Relaxed structures: monolayer TiS3 on Pb(110)

The learned potential PET-MAD placed the sheet on the contact. DFT then relaxed the sheet and the contact's outer planes.

The sheet on a slab of the contact (Pb10S12Ti4), relaxed in r2SCAN+rVV10:
26
Lattice="3.4011 5.006 0 -3.4011 5.006 0 0 0 29.2066" pbc="T T F"
Pb 0 0 7.028
Pb 0 5.006 7.028
Pb -1.701 2.503 8.508
Pb 1.7 2.503 8.508
Pb 0 0 10.263
Pb 0 5.006 10.263
Pb -1.701 2.503 12.032
Pb 1.7 2.503 12.032
Pb -0.016 5.01 13.623
Pb 3.385 5.01 13.623
S -0.18 1.473 16.553
S -0.184 3.513 16.552
S -0.18 6.479 16.553
S -0.184 8.518 16.552
Ti 1.517 2.493 18.081
Ti 1.517 7.499 18.081
S -1.882 4.993 18.953
S 1.519 4.993 18.953
S -0.182 2.49 19.838
S -0.182 7.496 19.838
Ti -0.182 4.992 20.733
Ti 3.22 4.992 20.733
S -1.882 3.974 22.231
S 1.519 3.974 22.231
S -1.882 6.009 22.231
S 1.519 6.009 22.231

The sheet on a slab of the contact (Pb12S12Ti4), relaxed in r2SCAN+rVV10:
28
Lattice="3.4011 5.006 0 -3.4011 5.006 0 0 0 31.1579" pbc="T T F"
Pb -1.701 2.503 7.205
Pb 1.7 2.503 7.205
Pb 0 0 8.644
Pb 0 5.006 8.644
Pb -1.701 2.503 10.575
Pb 1.7 2.503 10.575
Pb 0 0 12.054
Pb 0 5.006 12.054
Pb -1.701 2.503 14.019
Pb 1.7 2.503 14.019
Pb -0.014 5.006 15.542
Pb 3.387 5.006 15.542
S -0.341 1.47 18.444
S -0.343 3.508 18.442
S -0.341 6.476 18.444
S -0.343 8.514 18.442
Ti 1.356 2.49 19.973
Ti 1.356 7.496 19.973
S -2.042 4.992 20.846
S 1.359 4.992 20.846
S -0.342 2.489 21.729
S -0.342 7.495 21.729
Ti -0.341 4.992 22.625
Ti 3.06 4.992 22.625
S -2.042 3.974 24.121
S 1.359 3.974 24.121
S -2.042 6.01 24.121
S 1.359 6.01 24.121
